Relaxed structures from a DFT study of Re on Si's site in Si3N4 (P63/m)

They can include metastable forms and reference structures, such as a clean host or a free molecule. Learned potentials proposed many of the starting structures, and made any amorphous part.

A periodic cell (N96ReSi71, charge -2, net moment 1 μB), relaxed in HSE06:
168
Lattice="0 -13.173 0 11.4082 -6.5865 0 -3.8027 6.5865 11.6245" pbc="T T T"
N 8.64 -15.314 0.74
Si 5.388 -14.695 0.732
Si 10.069 -14.321 0.737
N 5.199 -12.972 0.728
N 1.396 -11.194 0.721
N 8.982 -11.249 0.729
Si -0.195 -10.5 0.725
Si 7.406 -10.48 0.726
N 0.027 -8.788 0.73
N 7.551 -8.825 0.721
Si 1.644 -8.116 0.725
Si 9.076 -8.13 0.72
Re 5.451 -7.778 0.724
N 4.01 -6.972 0.721
N 1.315 -6.392 0.724
N 9.026 -6.381 0.725
N 5.242 -4.549 0.727
Si 3.62 -3.93 0.726
N 1.009 -2.157 0.713
N 3.795 -2.199 0.725
Si 2.421 -1.144 0.716
N 10.4 -17.588 2.176
Si 7.829 -15.824 2.185
N 6.237 -15.125 2.186
N 2.401 -13.357 2.162
N 10.021 -13.38 2.197
Si 5.191 -12.019 2.182
Si 9.82 -11.657 2.178
Si 2.243 -11.617 2.174
N 3.837 -10.956 2.197
N 6.601 -11.031 2.183
Si 4.113 -9.212 2.233
N 2.426 -8.615 2.205
N 10.005 -8.56 2.162
Si 1.376 -5.439 2.169
Si 8.982 -5.439 2.171
Si 6.048 -5.05 2.209
N 0.002 -4.382 2.176
N 2.792 -4.424 2.175
N 7.635 -4.355 2.191
Si 0.182 -2.66 2.152
N 6.286 -6.717 2.34
N 8.625 -15.328 3.645
Si 5.387 -14.694 3.635
Si 10.039 -14.326 3.643
N 5.201 -12.971 3.64
N 1.381 -11.199 3.628
N 8.978 -11.212 3.632
Si -0.207 -10.502 3.627
Si 7.39 -10.497 3.628
Si 1.602 -8.127 3.633
Si 9.182 -8.109 3.614
N 1.414 -6.392 3.629
N 9.039 -6.378 3.635
Si 3.593 -3.908 3.63
N 1.007 -2.163 3.597
N 3.789 -2.188 3.62
Si 2.413 -1.144 3.603
N 0 -8.787 3.65
N 7.604 -8.791 3.67
Si 6.23 -7.731 3.673
N 5.19 -4.557 3.657
N 4.827 -8.757 3.768
Si 0.2 -2.674 5.041
Si 5.18 -12.021 5.09
Si 2.208 -11.652 5.081
N 3.797 -10.984 5.118
N 6.588 -11.011 5.088
N 2.412 -8.568 5.112
N -1.404 -6.79 5.096
N 6.203 -6.782 5.147
Si 1.38 -5.438 5.077
Si 8.988 -5.433 5.081
Si -1.594 -5.065 5.08
Si 6.015 -5.066 5.097
N -0.001 -4.394 5.064
N 2.784 -4.418 5.083
N 7.61 -4.387 5.091
Si 7.813 -2.672 5.087
N -1.385 -1.976 5.069
N 6.229 -1.965 5.088
N 2.385 -0.202 5.053
N -1.017 2.179 5.085
Si 4.003 -9.265 5.153
N 8.62 -15.345 6.541
N 5.213 -12.97 6.543
N 1.37 -11.197 6.53
N 8.975 -11.203 6.532
Si -0.214 -10.498 6.539
Si 7.388 -10.498 6.537
N 7.594 -8.784 6.546
Si 9.185 -8.11 6.521
Si -1.386 -7.74 6.545
N 1.404 -6.383 6.536
N 9.02 -6.381 6.535
Si 3.59 -3.914 6.538
N 1.013 -2.18 6.475
N 3.796 -2.198 6.512
Si 5.388 -1.523 6.541
Si 2.414 -1.155 6.499
N -0.01 -8.781 6.555
N 4.813 -8.76 6.598
Si 1.582 -8.108 6.552
Si 6.216 -7.739 6.57
N 5.18 -4.607 6.553
Si 0.2 -2.677 7.921
N 2.4 -0.2 7.923
Si 5.183 -12.021 7.997
N 3.802 -10.977 8.007
N 6.589 -11.001 7.992
Si 4.005 -9.261 8.032
N 2.419 -8.554 8.006
N -1.42 -6.789 7.992
N 6.205 -6.786 8.016
Si 1.378 -5.432 7.989
Si -1.595 -5.063 7.984
Si 6.014 -5.063 8.003
N -0.006 -4.397 7.956
N 2.788 -4.426 7.988
N 7.609 -4.391 7.993
Si 7.811 -2.673 7.994
N -1.39 -1.983 7.963
N 6.228 -1.973 7.989
Si -2.421 1.147 7.994
Si 2.209 1.516 7.984
N -1.023 2.177 7.992
N 1.026 -2.172 9.307
Si 7.397 -10.503 9.448
N 7.604 -8.788 9.438
N 1.396 -6.383 9.439
N -2.421 -4.614 9.438
Si 3.591 -3.911 9.449
N 3.804 -2.205 9.394
Si -2.202 -1.541 9.441
Si 5.384 -1.523 9.449
Si 2.43 -1.146 9.399
N -2.387 0.195 9.443
N 5.237 0.206 9.441
N 1.383 2.026 9.423
Si -0.212 2.68 9.446
N -2.796 4.425 9.445
N -0.015 -8.773 9.454
N 4.821 -8.742 9.466
Si 1.581 -8.106 9.456
Si -1.391 -7.729 9.45
Si 6.235 -7.739 9.46
N 5.179 -4.621 9.452
N 2.486 -0.132 10.732
Si 0.31 -2.626 10.842
Si 5.179 -12.026 10.905
N 6.597 -11.003 10.9
N 3.831 -10.943 10.899
Si 4.025 -9.238 10.92
N 2.433 -8.539 10.905
N -1.403 -6.771 10.893
N 6.219 -6.793 10.903
Si 1.388 -5.432 10.897
Si 6.018 -5.069 10.906
Si -1.56 -5.031 10.892
N 0.034 -4.37 10.878
N 2.8 -4.445 10.893
N 7.608 -4.382 10.888
Si 7.789 -2.66 10.896
N -1.377 -2.029 10.87
N 6.205 -1.973 10.901
Si -2.427 1.147 10.904
Si 2.245 1.535 10.87
N -1.012 2.165 10.901

A periodic cell (N96ReSi71, charge -1), relaxed in HSE06:
168
Lattice="0 -13.173 0 11.4082 -6.5865 0 -3.8027 6.5865 11.6245" pbc="T T T"
N 8.63 -15.359 0.722
Si 5.387 -14.696 0.736
Si 10.025 -14.33 0.728
N 5.2 -12.962 0.742
N 1.374 -11.173 0.71
N 8.971 -11.202 0.731
Si -0.223 -10.505 0.722
Si 7.398 -10.477 0.735
N -0.016 -8.798 0.727
N 7.62 -8.766 0.73
N 4.825 -8.749 0.723
Si 1.572 -8.121 0.715
Si 9.215 -8.099 0.731
Si 6.232 -7.724 0.729
N 1.319 -6.424 0.693
N 9.018 -6.378 0.722
N 5.217 -4.59 0.694
Si 3.612 -3.954 0.652
N 1.017 -2.186 0.723
N 3.795 -2.21 0.725
Si 2.414 -1.162 0.729
N 2.736 -4.555 1.93
N 10.384 -17.596 2.174
Si 7.819 -15.856 2.176
N 6.26 -15.105 2.176
N 9.972 -13.385 2.182
N 2.307 -13.339 2.153
Si 5.194 -11.984 2.179
Si 9.787 -11.661 2.189
Si 2.201 -11.616 2.165
N 3.801 -10.96 2.176
N 6.58 -10.949 2.178
Si 4.012 -9.24 2.178
N 2.419 -8.554 2.174
N 10.066 -8.54 2.189
N 6.196 -6.777 2.173
Si 1.341 -5.451 2.155
Si 8.964 -5.427 2.175
Si 5.965 -5.037 2.207
N -0.042 -4.406 2.186
N 7.593 -4.389 2.171
Si 0.228 -2.714 2.173
N 8.627 -15.362 3.633
Si 5.473 -14.611 3.634
Si 10.019 -14.332 3.634
N 5.307 -12.888 3.637
N 1.375 -11.172 3.627
N 8.945 -11.211 3.638
Si -0.224 -10.497 3.624
Si 7.381 -10.472 3.641
N -0.011 -8.785 3.63
N 7.609 -8.761 3.636
N 4.819 -8.743 3.632
Si 1.582 -8.103 3.632
Si 9.205 -8.097 3.63
Si 6.222 -7.711 3.633
N 1.37 -6.392 3.634
N 9.005 -6.377 3.627
N 5.14 -4.594 3.633
Re 3.235 -3.683 3.633
N 1.135 -2.297 3.632
N 3.843 -1.892 3.63
Si 2.393 -1.054 3.63
Si 5.195 -11.984 5.094
Si 2.203 -11.616 5.088
N 3.802 -10.96 5.084
N 6.58 -10.949 5.105
Si 4.012 -9.24 5.086
N 2.419 -8.553 5.091
N -1.436 -6.798 5.087
N 6.195 -6.776 5.092
Si 1.339 -5.451 5.113
Si 8.964 -5.427 5.079
Si -1.623 -5.075 5.086
Si 5.965 -5.036 5.059
N -0.044 -4.406 5.086
N 7.593 -4.389 5.091
Si 0.227 -2.714 5.092
Si 7.82 -2.683 5.089
N -1.343 -1.954 5.072
N 6.26 -1.932 5.092
N 2.308 -0.167 5.107
N -1.024 2.163 5.072
N 2.736 -4.557 5.335
N 8.63 -15.358 6.543
N 5.205 -12.963 6.532
N 1.378 -11.172 6.541
N 8.968 -11.203 6.545
Si -0.22 -10.506 6.521
N -0.015 -8.798 6.53
N 7.618 -8.766 6.543
N 4.825 -8.749 6.541
Si 1.573 -8.12 6.549
Si 9.214 -8.099 6.529
Si -1.382 -7.744 6.541
Si 6.231 -7.723 6.537
N 9.016 -6.38 6.53
N 1.016 -2.187 6.542
N 3.796 -2.211 6.537
Si 5.388 -1.524 6.533
Si 2.415 -1.164 6.532
Si 7.395 -10.476 6.551
N 1.316 -6.422 6.576
N 5.216 -4.589 6.572
Si 3.611 -3.955 6.612
Si 5.184 -12.019 7.988
N 3.809 -10.976 7.981
N 6.584 -10.992 7.995
Si 4.015 -9.257 7.99
N 2.428 -8.559 7.998
N -1.424 -6.795 7.994
N 6.203 -6.788 8
Si 1.379 -5.444 8.001
Si -1.591 -5.069 7.99
Si 6.032 -5.061 8.005
N -0.001 -4.394 7.999
N 7.621 -4.39 8.008
Si 0.213 -2.681 7.994
Si 7.819 -2.675 7.992
N -1.371 -1.972 7.986
N 6.233 -1.966 7.989
N 2.394 -0.208 7.985
Si -2.418 1.149 7.986
Si 2.218 1.521 7.981
N -1.011 2.159 7.967
N 2.792 -4.437 8.063
Si 7.396 -10.5 9.446
N 0 -8.788 9.433
N 4.821 -8.759 9.443
N 7.604 -8.786 9.448
Si -1.381 -7.744 9.445
Si 6.224 -7.74 9.447
N -2.427 -4.617 9.441
N 1.019 -2.172 9.445
Si -2.212 -1.524 9.438
Si 5.397 -1.525 9.444
Si 2.426 -1.156 9.441
N -2.402 0.195 9.431
N 5.214 0.201 9.439
N 1.392 1.975 9.429
Si -0.201 2.664 9.407
N -2.784 4.411 9.445
Si 1.591 -8.108 9.451
N 1.398 -6.386 9.465
N 5.192 -4.609 9.463
Si 3.6 -3.92 9.481
N 3.806 -2.2 9.452
N -1.008 2.148 10.826
Si 5.186 -12.022 10.891
N 3.818 -10.976 10.876
N 6.591 -11.01 10.892
Si 4.014 -9.26 10.897
N 2.429 -8.551 10.904
N -1.414 -6.793 10.899
N 6.183 -6.795 10.901
Si 1.379 -5.433 10.91
Si -1.591 -5.064 10.894
Si 6.02 -5.068 10.911
N 0.001 -4.388 10.901
N 2.781 -4.408 10.925
N 7.61 -4.395 10.903
Si 0.212 -2.671 10.898
Si 7.821 -2.683 10.896
N -1.377 -1.977 10.891
N 6.238 -1.968 10.898
N 2.404 -0.203 10.888
Si -2.42 1.141 10.892
Si 2.229 1.524 10.886

A periodic cell (N96ReSi71, charge +2, net moment 1 μB), relaxed in HSE06:
168
Lattice="0 -13.173 0 11.4082 -6.5865 0 -3.8027 6.5865 11.6245" pbc="T T T"
N 8.638 -15.357 0.72
Si 5.5 -14.678 0.723
Si 10.036 -14.329 0.717
Re 2.487 -14.226 0.726
N 5.095 -12.985 0.723
N 1.369 -11.231 0.726
N 8.987 -11.2 0.72
Si -0.231 -10.498 0.725
Si 7.402 -10.505 0.723
N 0.005 -8.79 0.724
N 7.611 -8.793 0.727
N 4.828 -8.745 0.731
Si 1.591 -8.111 0.728
Si 9.195 -8.112 0.726
Si 6.242 -7.74 0.735
N 1.419 -6.384 0.727
N 9.026 -6.39 0.726
N 5.2 -4.647 0.731
Si 3.614 -4.018 0.729
N 0.979 -2.153 0.726
N 3.89 -2.249 0.726
N 10.392 -17.59 2.182
Si 7.847 -15.863 2.177
N 6.264 -15.126 2.183
N 10.006 -13.378 2.164
Si 5.18 -12.008 2.19
Si 9.812 -11.659 2.17
Si 2.211 -11.529 2.215
N 3.814 -10.953 2.176
N 6.592 -11.022 2.168
Si 4.027 -9.23 2.184
N 2.422 -8.575 2.18
N 10.034 -8.553 2.186
N 6.215 -6.799 2.188
Si 1.381 -5.443 2.183
Si 8.992 -5.444 2.183
Si 6.036 -5.082 2.192
N 0.006 -4.393 2.173
N 2.785 -4.409 2.18
N 7.616 -4.397 2.177
Si 0.176 -2.693 2.234
N 2.406 -13.319 2.314
N 8.637 -15.355 3.627
Si 5.41 -14.687 3.635
Si 10.03 -14.323 3.616
N 5.186 -12.968 3.627
N 8.984 -11.201 3.619
Si -0.233 -10.485 3.644
Si 7.396 -10.507 3.628
N -0.002 -8.777 3.628
N 4.825 -8.755 3.636
N 7.606 -8.793 3.63
Si 1.59 -8.109 3.637
Si 9.19 -8.108 3.646
Si 6.234 -7.744 3.642
N 1.415 -6.383 3.631
N 9.017 -6.386 3.637
N 5.186 -4.619 3.63
Si 3.604 -3.93 3.639
N 3.812 -2.201 3.612
N 1.363 -11.183 3.658
N 1.019 -2.17 3.652
Si 2.434 -1.191 3.752
Si 5.179 -12.017 5.089
Si 2.21 -11.641 5.112
N 3.8 -10.975 5.08
N 6.585 -11.005 5.075
Si 4.015 -9.257 5.087
N 2.427 -8.56 5.085
N -1.408 -6.785 5.059
N 6.203 -6.792 5.088
Si 1.382 -5.433 5.085
Si 8.984 -5.436 5.091
Si -1.592 -5.062 5.072
Si 6.018 -5.07 5.09
N 0.002 -4.39 5.082
N 2.785 -4.409 5.084
N 7.606 -4.393 5.083
Si 0.202 -2.678 5.115
Si 7.82 -2.681 5.074
N -1.375 -1.972 5.093
N 6.235 -1.968 5.08
N 2.394 -0.199 5.138
N -1.025 2.177 5.093
N 8.626 -15.349 6.523
N 5.206 -12.971 6.534
N 8.977 -11.198 6.521
Si -0.215 -10.497 6.544
Si 7.389 -10.497 6.528
N -0.001 -8.781 6.54
N 4.824 -8.762 6.536
N 7.604 -8.784 6.538
Si 1.593 -8.106 6.535
Si 9.194 -8.108 6.545
Si -1.381 -7.742 6.492
Si 6.226 -7.741 6.539
N 1.407 -6.381 6.536
N 9.017 -6.383 6.544
N 5.179 -4.615 6.537
Si 3.594 -3.916 6.542
N 3.801 -2.198 6.536
Si 5.393 -1.52 6.533
N 1.371 -11.2 6.556
N 1.021 -2.177 6.556
Si 2.423 -1.158 6.583
N -1.409 -6.785 7.938
Si 5.18 -12.021 7.987
N 3.803 -10.978 7.992
N 6.581 -10.999 7.981
Si 4.02 -9.264 7.985
N 2.432 -8.554 7.989
N 6.199 -6.789 7.988
Si 1.377 -5.43 7.983
Si -1.594 -5.054 7.964
Si 6.015 -5.068 7.988
N -0.003 -4.39 7.998
N 2.784 -4.418 7.993
N 7.608 -4.391 7.994
Si 0.208 -2.673 8.004
Si 7.808 -2.679 7.962
N -1.376 -1.974 7.997
N 6.23 -1.972 7.984
N 2.4 -0.202 8.017
Si -2.421 1.152 7.993
Si 2.215 1.521 8.002
N -1.02 2.181 8.001
Si -1.369 -7.777 9.323
Si 7.372 -10.485 9.43
N 4.834 -8.768 9.436
N 7.604 -8.778 9.445
Si 1.608 -8.101 9.434
Si 6.228 -7.736 9.436
N 1.385 -6.381 9.444
N -2.44 -4.596 9.419
N 5.183 -4.617 9.443
Si 3.596 -3.922 9.442
N 3.804 -2.207 9.448
Si -2.214 -1.523 9.444
Si 5.388 -1.521 9.432
N -2.387 0.204 9.448
N 5.213 0.2 9.44
Si -0.2 2.659 9.444
N -2.784 4.417 9.426
N 0.009 -8.786 9.464
N 1.023 -2.17 9.452
Si 2.431 -1.158 9.458
N 1.382 1.97 9.459
N -1.398 -6.732 10.762
Si 7.781 -2.693 10.843
Si 5.189 -12.031 10.894
N 3.814 -10.983 10.897
N 6.59 -11.004 10.892
Si 4.045 -9.275 10.886
N 2.462 -8.539 10.887
N 6.204 -6.792 10.893
Si 1.377 -5.421 10.882
Si 6.01 -5.074 10.893
Si -1.592 -4.943 10.862
N 0.011 -4.367 10.903
N 2.79 -4.436 10.902
N 7.611 -4.393 10.901
Si 0.223 -2.644 10.904
N -1.381 -1.988 10.901
N 6.231 -1.967 10.891
N 2.412 -0.212 10.906
Si -2.422 1.143 10.896
Si 2.233 1.506 10.896
N -1.019 2.178 10.903

A periodic cell (N96ReSi71, charge +1, net moment 2 μB), relaxed in HSE06:
168
Lattice="0 -13.173 0 11.4082 -6.5865 0 -3.8027 6.5865 11.6245" pbc="T T T"
Si 3.602 -3.923 0.629
N 8.624 -15.351 0.726
Si 5.393 -14.687 0.729
Si 10.026 -14.331 0.725
N 5.2 -12.964 0.743
N 1.371 -11.183 0.714
N 8.973 -11.201 0.732
Si -0.223 -10.502 0.719
Si 7.395 -10.483 0.737
N -0.011 -8.793 0.726
N 4.826 -8.754 0.722
N 7.619 -8.771 0.734
Si 1.581 -8.133 0.71
Si 9.213 -8.099 0.728
Si 6.231 -7.736 0.722
N 1.361 -6.415 0.69
N 9.014 -6.378 0.725
N 5.183 -4.611 0.703
N 1.027 -2.195 0.722
N 3.795 -2.203 0.741
Si 2.412 -1.152 0.716
N 2.729 -4.496 2.004
Si 1.304 -5.488 2.138
N 10.381 -17.585 2.174
Si 7.823 -15.849 2.176
N 6.241 -15.126 2.182
N 9.996 -13.381 2.181
N 2.341 -13.348 2.16
Si 5.187 -11.984 2.176
Si 9.785 -11.662 2.185
Si 2.203 -11.612 2.165
N 3.8 -10.96 2.177
N 6.582 -10.967 2.183
Si 4.017 -9.243 2.177
N 2.425 -8.551 2.173
N 10.07 -8.539 2.189
N 6.191 -6.784 2.176
Si 8.979 -5.43 2.174
Si 6.008 -5.065 2.159
N -0.029 -4.406 2.184
N 7.594 -4.387 2.179
Si 0.221 -2.705 2.163
N 8.622 -15.35 3.633
Si 5.488 -14.602 3.635
Si 10.024 -14.33 3.633
N 5.254 -12.908 3.637
N 1.373 -11.181 3.626
N 8.958 -11.207 3.637
Si -0.221 -10.493 3.623
Si 7.385 -10.48 3.64
N -0.003 -8.778 3.63
N 7.614 -8.768 3.634
N 4.822 -8.746 3.632
Si 1.592 -8.115 3.631
Si 9.206 -8.098 3.629
Si 6.229 -7.729 3.632
N 1.406 -6.379 3.632
N 9.006 -6.378 3.625
N 5.155 -4.619 3.632
Re 3.401 -3.79 3.632
N 1.15 -2.309 3.63
N 3.832 -1.997 3.631
Si 2.374 -1.046 3.629
Si 5.188 -11.984 5.1
Si 2.205 -11.612 5.087
N 3.801 -10.96 5.085
N 6.583 -10.967 5.098
Si 4.017 -9.243 5.088
N 2.425 -8.55 5.09
N -1.412 -6.794 5.086
N 6.19 -6.784 5.089
Si 1.303 -5.488 5.126
Si 8.978 -5.431 5.076
Si -1.624 -5.075 5.088
Si 6.008 -5.065 5.106
N -0.03 -4.406 5.084
N 7.594 -4.387 5.082
Si 0.221 -2.705 5.098
Si 7.823 -2.676 5.089
N -1.339 -1.953 5.068
N 6.241 -1.952 5.088
N 2.342 -0.175 5.097
N -1.027 2.174 5.071
N 2.728 -4.495 5.259
N 8.624 -15.351 6.539
N 5.202 -12.962 6.534
N 1.373 -11.183 6.537
N 8.971 -11.202 6.542
Si -0.222 -10.503 6.522
Si 7.394 -10.483 6.548
N -0.011 -8.793 6.533
N 4.825 -8.754 6.543
N 7.618 -8.771 6.534
Si 9.212 -8.101 6.529
Si -1.382 -7.744 6.541
Si 6.23 -7.736 6.544
N 9.012 -6.381 6.523
N 1.027 -2.195 6.538
N 3.796 -2.203 6.521
Si 5.393 -1.512 6.542
Si 2.412 -1.153 6.542
Si 1.581 -8.132 6.552
N 1.36 -6.415 6.575
N 5.183 -4.61 6.562
Si 3.602 -3.923 6.634
Si 5.183 -12.017 7.993
N 3.804 -10.977 7.986
N 6.582 -10.993 7.992
Si 4.017 -9.26 7.994
N 2.427 -8.565 8
N -1.415 -6.794 7.991
N 6.199 -6.791 7.998
Si 1.368 -5.445 8.018
Si -1.597 -5.069 7.992
Si 6.021 -5.069 8.012
N -0.003 -4.396 7.993
N 7.607 -4.391 7.993
Si 0.212 -2.682 7.996
Si 7.815 -2.676 7.99
N -1.368 -1.971 7.981
N 6.227 -1.97 7.989
N 2.391 -0.205 7.986
Si -2.426 1.149 7.978
Si 2.214 1.524 7.982
N -1.023 2.165 7.966
N 2.778 -4.427 8.05
Si 7.392 -10.5 9.444
N -0.004 -8.788 9.442
N 4.819 -8.76 9.447
N 7.604 -8.786 9.443
Si -1.383 -7.743 9.441
Si 6.225 -7.743 9.448
N -2.43 -4.617 9.441
N 1.022 -2.177 9.443
N 3.804 -2.199 9.446
Si -2.212 -1.528 9.433
Si 5.395 -1.521 9.447
Si 2.423 -1.156 9.442
N -2.403 0.195 9.424
N 5.209 0.202 9.441
N 1.377 1.971 9.43
Si -0.21 2.668 9.403
N -2.785 4.408 9.441
Si 1.589 -8.114 9.451
N 1.401 -6.39 9.467
N 5.18 -4.614 9.46
Si 3.593 -3.915 9.484
N -1.025 2.158 10.838
Si 5.182 -12.021 10.892
N 3.805 -10.977 10.892
N 6.583 -11.004 10.892
Si 4.013 -9.261 10.898
N 2.423 -8.56 10.907
N -1.414 -6.792 10.895
N 6.191 -6.794 10.901
Si 1.377 -5.432 10.91
Si -1.593 -5.061 10.892
Si 6.012 -5.071 10.908
N 0 -4.391 10.9
N 2.778 -4.409 10.924
N 7.604 -4.396 10.901
Si 0.214 -2.674 10.896
Si 7.817 -2.682 10.889
N -1.374 -1.978 10.887
N 6.237 -1.968 10.899
N 2.399 -0.205 10.891
Si -2.433 1.14 10.872
Si 2.22 1.518 10.877

A periodic cell (N96ReSi71, net moment 1 μB), relaxed in HSE06:
168
Lattice="0 -13.173 0 11.4082 -6.5865 0 -3.8027 6.5865 11.6245" pbc="T T T"
Si 3.612 -3.925 0.623
N 8.624 -15.354 0.726
Si 5.392 -14.687 0.73
Si 10.024 -14.331 0.727
N 5.201 -12.961 0.742
N 1.373 -11.176 0.711
N 8.973 -11.202 0.733
Si -0.224 -10.502 0.719
Si 7.397 -10.482 0.74
N -0.014 -8.793 0.726
N 4.827 -8.751 0.722
N 7.622 -8.771 0.733
Si 1.577 -8.125 0.713
Si 9.216 -8.099 0.73
Si 6.235 -7.731 0.725
N 1.348 -6.416 0.693
N 9.017 -6.378 0.723
N 5.196 -4.604 0.699
N 1.021 -2.186 0.721
N 3.797 -2.197 0.72
Si 2.412 -1.152 0.718
N 2.716 -4.486 1.945
Si 1.328 -5.462 2.145
N 10.381 -17.588 2.173
Si 7.815 -15.853 2.177
N 6.242 -15.12 2.179
N 9.985 -13.383 2.182
N 2.322 -13.341 2.156
Si 5.189 -11.988 2.18
Si 9.787 -11.662 2.187
Si 2.202 -11.611 2.164
N 3.8 -10.96 2.176
N 6.581 -10.963 2.184
Si 4.016 -9.242 2.177
N 2.423 -8.552 2.172
N 10.072 -8.538 2.19
N 6.199 -6.784 2.173
Si 8.969 -5.427 2.174
Si 5.981 -5.055 2.191
N -0.035 -4.407 2.184
N 7.59 -4.389 2.175
Si 0.226 -2.711 2.166
N 8.62 -15.356 3.632
Si 5.456 -14.625 3.634
Si 10.018 -14.332 3.633
N 5.264 -12.909 3.637
N 1.373 -11.174 3.626
N 8.953 -11.209 3.637
Si -0.223 -10.492 3.622
Si 7.384 -10.477 3.641
N -0.006 -8.778 3.629
N 7.613 -8.766 3.635
N 4.822 -8.745 3.632
Si 1.59 -8.107 3.631
Si 9.206 -8.097 3.629
Si 6.227 -7.72 3.633
N 1.41 -6.379 3.633
N 9.006 -6.377 3.625
N 5.141 -4.632 3.633
Re 3.284 -3.778 3.632
N 1.154 -2.318 3.631
N 3.815 -1.97 3.63
Si 2.387 -1.048 3.629
Si 5.19 -11.988 5.095
Si 2.203 -11.612 5.087
N 3.801 -10.96 5.084
N 6.581 -10.963 5.1
Si 4.016 -9.242 5.087
N 2.423 -8.551 5.09
N -1.424 -6.796 5.085
N 6.198 -6.784 5.093
Si 1.327 -5.462 5.12
Si 8.969 -5.428 5.076
Si -1.623 -5.076 5.086
Si 5.981 -5.055 5.074
N -0.036 -4.407 5.085
N 7.59 -4.389 5.086
Si 0.225 -2.711 5.095
Si 7.815 -2.68 5.087
N -1.337 -1.953 5.069
N 6.242 -1.947 5.09
N 2.323 -0.168 5.102
N -1.027 2.171 5.069
N 2.715 -4.487 5.319
N 8.624 -15.353 6.538
N 5.205 -12.96 6.534
N 1.376 -11.175 6.539
N 8.97 -11.203 6.542
Si -0.221 -10.502 6.518
Si 7.395 -10.482 6.548
N -0.013 -8.793 6.53
N 4.827 -8.752 6.542
N 7.62 -8.771 6.538
Si 1.578 -8.124 6.549
Si 9.214 -8.101 6.528
Si -1.384 -7.744 6.539
Si 6.234 -7.731 6.541
N 9.015 -6.381 6.525
N 1.021 -2.186 6.541
N 3.798 -2.197 6.541
Si 5.393 -1.514 6.539
Si 2.413 -1.153 6.539
N 1.346 -6.415 6.574
N 5.196 -4.604 6.567
Si 3.612 -3.925 6.64
Si 5.184 -12.016 7.991
N 3.807 -10.974 7.984
N 6.584 -10.992 7.993
Si 4.017 -9.257 7.992
N 2.428 -8.56 7.998
N -1.419 -6.793 7.99
N 6.203 -6.791 8
Si 1.376 -5.443 8.011
Si -1.593 -5.068 7.989
Si 6.027 -5.066 8.008
N 0 -4.394 7.995
N 7.615 -4.39 8
Si 0.214 -2.68 7.995
Si 7.817 -2.675 7.99
N -1.369 -1.971 7.984
N 6.231 -1.967 7.99
N 2.392 -0.203 7.988
Si -2.422 1.149 7.98
Si 2.216 1.526 7.982
N -1.018 2.164 7.963
N 2.785 -4.428 8.065
Si 7.394 -10.499 9.444
N -0.001 -8.786 9.433
N 4.821 -8.759 9.446
N 7.605 -8.785 9.446
Si -1.382 -7.742 9.441
Si 6.226 -7.741 9.449
N -2.428 -4.614 9.439
N 1.021 -2.173 9.444
Si -2.212 -1.525 9.435
Si 5.397 -1.521 9.446
Si 2.426 -1.155 9.442
N -2.4 0.196 9.426
N 5.212 0.203 9.44
N 1.385 1.975 9.43
Si -0.205 2.669 9.398
N -2.783 4.411 9.442
Si 1.591 -8.109 9.45
N 1.4 -6.387 9.466
N 5.188 -4.612 9.462
Si 3.598 -3.916 9.489
N 3.806 -2.198 9.453
N -1.017 2.158 10.824
Si 5.184 -12.021 10.892
N 3.811 -10.976 10.884
N 6.587 -11.005 10.891
Si 4.014 -9.26 10.898
N 2.427 -8.554 10.904
N -1.416 -6.789 10.893
N 6.189 -6.794 10.902
Si 1.378 -5.43 10.911
Si -1.592 -5.059 10.891
Si 6.018 -5.069 10.91
N 0.001 -4.387 10.899
N 2.781 -4.408 10.928
N 7.609 -4.395 10.902
Si 0.214 -2.671 10.897
Si 7.82 -2.681 10.891
N -1.375 -1.976 10.889
N 6.239 -1.968 10.898
N 2.403 -0.204 10.89
Si -2.425 1.142 10.879
Si 2.224 1.52 10.883
